Relaxed structures: Ni2SnSb

One point defect at a time was put into Ni2SnSb: Ni vacancy; Sn vacancy; Sb vacancy. The perfect cell has 32 atoms. Its lattice was held, and the atoms relaxed.

A neutral Ni vacancy in Ni2SnSb (P-6m2), 32-atom cell, relaxed in r2SCAN:
{"group": "P3m1", "cell": {"a": 7.878, "c": 10.116}, "sites": [["Ni", "1a", 0, 0, 0.3671], ["Ni", "1a", 0, 0, 0.6252], ["Ni", "1a", 0, 0, 0.8746], ["Ni", "3d", 0.0005, 0.5002, 0.1263], ["Ni", "3d", 0.001, 0.5005, 0.6268], ["Ni", "3d", 0.5002, 0.0004, 0.8732], ["Ni", "3d", 0.5007, 0.0015, 0.3744], ["Sb", "1b", "1/3", "2/3", 0.2522], ["Sb", "1b", "1/3", "2/3", 0.7543], ["Sb", "3d", 0.3319, 0.166, 0.7494], ["Sb", "3d", 0.3332, 0.1666, 0.2509], ["Sn", "1c", "2/3", "1/3", 0.4978], ["Sn", "1c", "2/3", "1/3", 0.999], ["Sn", "3d", 0.1642, 0.3283, 0.0008], ["Sn", "3d", 0.1659, 0.3317, 0.4993]]}

A neutral Ni vacancy in Ni2SnSb (P-6m2), 32-atom cell, relaxed in PBEsol:
{"group": "P3m1", "cell": {"a": 7.841, "c": 10.052}, "sites": [["Ni", "1a", 0, 0, 0.3677], ["Ni", "1a", 0, 0, 0.6251], ["Ni", "1a", 0, 0, 0.8741], ["Ni", "3d", 0.0006, 0.5003, 0.1262], ["Ni", "3d", 0.0011, 0.5005, 0.6268], ["Ni", "3d", 0.5001, 0.0001, 0.8735], ["Ni", "3d", 0.5008, 0.0015, 0.3743], ["Sb", "1b", "1/3", "2/3", 0.2519], ["Sb", "1b", "1/3", "2/3", 0.7542], ["Sb", "3d", 0.3319, 0.1659, 0.2501], ["Sb", "3d", 0.332, 0.166, 0.7495], ["Sn", "1c", "2/3", "1/3", 0.4981], ["Sn", "1c", "2/3", "1/3", 0.9992], ["Sn", "3d", 0.1634, 0.3268, 0.0016], ["Sn", "3d", 0.1659, 0.3319, 0.4993]]}

A neutral Ni vacancy in Ni2SnSb (P-6m2), 32-atom cell, relaxed in r2SCAN+rVV10:
{"group": "P3m1", "cell": {"a": 7.848, "c": 10.075}, "sites": [["Ni", "1a", 0, 0, 0.3671], ["Ni", "1a", 0, 0, 0.6252], ["Ni", "1a", 0, 0, 0.8747], ["Ni", "3d", 0.0005, 0.5003, 0.1263], ["Ni", "3d", 0.001, 0.5005, 0.6268], ["Ni", "3d", 0.5001, 0.0003, 0.8733], ["Ni", "3d", 0.5008, 0.0015, 0.3744], ["Sb", "1b", "1/3", "2/3", 0.2522], ["Sb", "1b", "1/3", "2/3", 0.7543], ["Sb", "3d", 0.332, 0.166, 0.7494], ["Sb", "3d", 0.3326, 0.1663, 0.2504], ["Sn", "1c", "2/3", "1/3", 0.4978], ["Sn", "1c", "2/3", "1/3", 0.999], ["Sn", "3d", 0.1638, 0.3276, 0.0012], ["Sn", "3d", 0.1659, 0.3317, 0.4993]]}

A neutral Sn vacancy in Ni2SnSb (P-6m2), 32-atom cell, relaxed in r2SCAN:
{"group": "P-6m2", "cell": {"a": 7.878, "c": 10.116}, "sites": [["Ni", "2h", "1/3", "2/3", 0.1255], ["Ni", "2h", "1/3", "2/3", 0.3698], ["Ni", "6n", 0.3319, 0.166, 0.3746], ["Ni", "6n", 0.3403, 0.1702, 0.1271], ["Sb", "2i", "2/3", "1/3", 0.2536], ["Sb", "6n", 0.1641, 0.3281, 0.2434], ["Sn", "1b", 0, 0, 0.5], ["Sn", "3j", 0.5009, 0.0017, 0], ["Sn", "3k", 0.0039, 0.502, 0.5]]}

A neutral Sn vacancy in Ni2SnSb (P-6m2), 32-atom cell, relaxed in PBEsol:
{"group": "P-6m2", "cell": {"a": 7.841, "c": 10.052}, "sites": [["Ni", "2h", "1/3", "2/3", 0.1256], ["Ni", "2h", "1/3", "2/3", 0.3701], ["Ni", "6n", 0.3321, 0.1661, 0.3745], ["Ni", "6n", 0.3387, 0.1693, 0.1263], ["Sb", "2i", "2/3", "1/3", 0.2527], ["Sb", "6n", 0.1641, 0.3282, 0.2437], ["Sn", "1b", 0, 0, 0.5], ["Sn", "3j", 0.5008, 0.0015, 0], ["Sn", "3k", 0.0037, 0.5018, 0.5]]}

A neutral Sn vacancy in Ni2SnSb (P-6m2), 32-atom cell, relaxed in r2SCAN+rVV10:
{"group": "P-6m2", "cell": {"a": 7.848, "c": 10.075}, "sites": [["Ni", "2h", "1/3", "2/3", 0.1257], ["Ni", "2h", "1/3", "2/3", 0.37], ["Ni", "6n", 0.3322, 0.1661, 0.3745], ["Ni", "6n", 0.3389, 0.1695, 0.1265], ["Sb", "2i", "2/3", "1/3", 0.2528], ["Sb", "6n", 0.1641, 0.3281, 0.2436], ["Sn", "1b", 0, 0, 0.5], ["Sn", "3j", 0.5007, 0.0015, 0], ["Sn", "3k", 0.0037, 0.5018, 0.5]]}

A neutral Sb vacancy in Ni2SnSb (P-6m2), 32-atom cell, relaxed in r2SCAN:
{"group": "P-6m2", "cell": {"a": 7.878, "c": 10.116}, "sites": [["Ni", "2i", "2/3", "1/3", 0.124], ["Ni", "2i", "2/3", "1/3", 0.3727], ["Ni", "6n", 0.1657, 0.3314, 0.3773], ["Ni", "6n", 0.173, 0.346, 0.1248], ["Sb", "1b", 0, 0, 0.5], ["Sb", "3j", 0.0002, 0.5001, 0], ["Sb", "3k", 0.5021, 0.0042, 0.5], ["Sn", "2h", "1/3", "2/3", 0.2569], ["Sn", "6n", 0.3264, 0.1632, 0.2431]]}

A neutral Sb vacancy in Ni2SnSb (P-6m2), 32-atom cell, relaxed in PBEsol:
{"group": "P-6m2", "cell": {"a": 7.841, "c": 10.052}, "sites": [["Ni", "2i", "2/3", "1/3", 0.1242], ["Ni", "2i", "2/3", "1/3", 0.3729], ["Ni", "6n", 0.1658, 0.3316, 0.3771], ["Ni", "6n", 0.1723, 0.3446, 0.1243], ["Sb", "1b", 0, 0, 0.5], ["Sb", "3j", 0.5, 0.0001, 0], ["Sb", "3k", 0.502, 0.0041, 0.5], ["Sn", "2h", "1/3", "2/3", 0.2559], ["Sn", "6n", 0.3265, 0.1633, 0.2434]]}

A neutral Sb vacancy in Ni2SnSb (P-6m2), 32-atom cell, relaxed in r2SCAN+rVV10:
{"group": "P-6m2", "cell": {"a": 7.848, "c": 10.075}, "sites": [["Ni", "2i", "2/3", "1/3", 0.1242], ["Ni", "2i", "2/3", "1/3", 0.3728], ["Ni", "6n", 0.1658, 0.3317, 0.3772], ["Ni", "6n", 0.1722, 0.3444, 0.1244], ["Sb", "1b", 0, 0, 0.5], ["Sb", "3j", 0, 0.5, 0], ["Sb", "3k", 0.502, 0.004, 0.5], ["Sn", "2h", "1/3", "2/3", 0.2559], ["Sn", "6n", 0.3264, 0.1632, 0.2432]]}
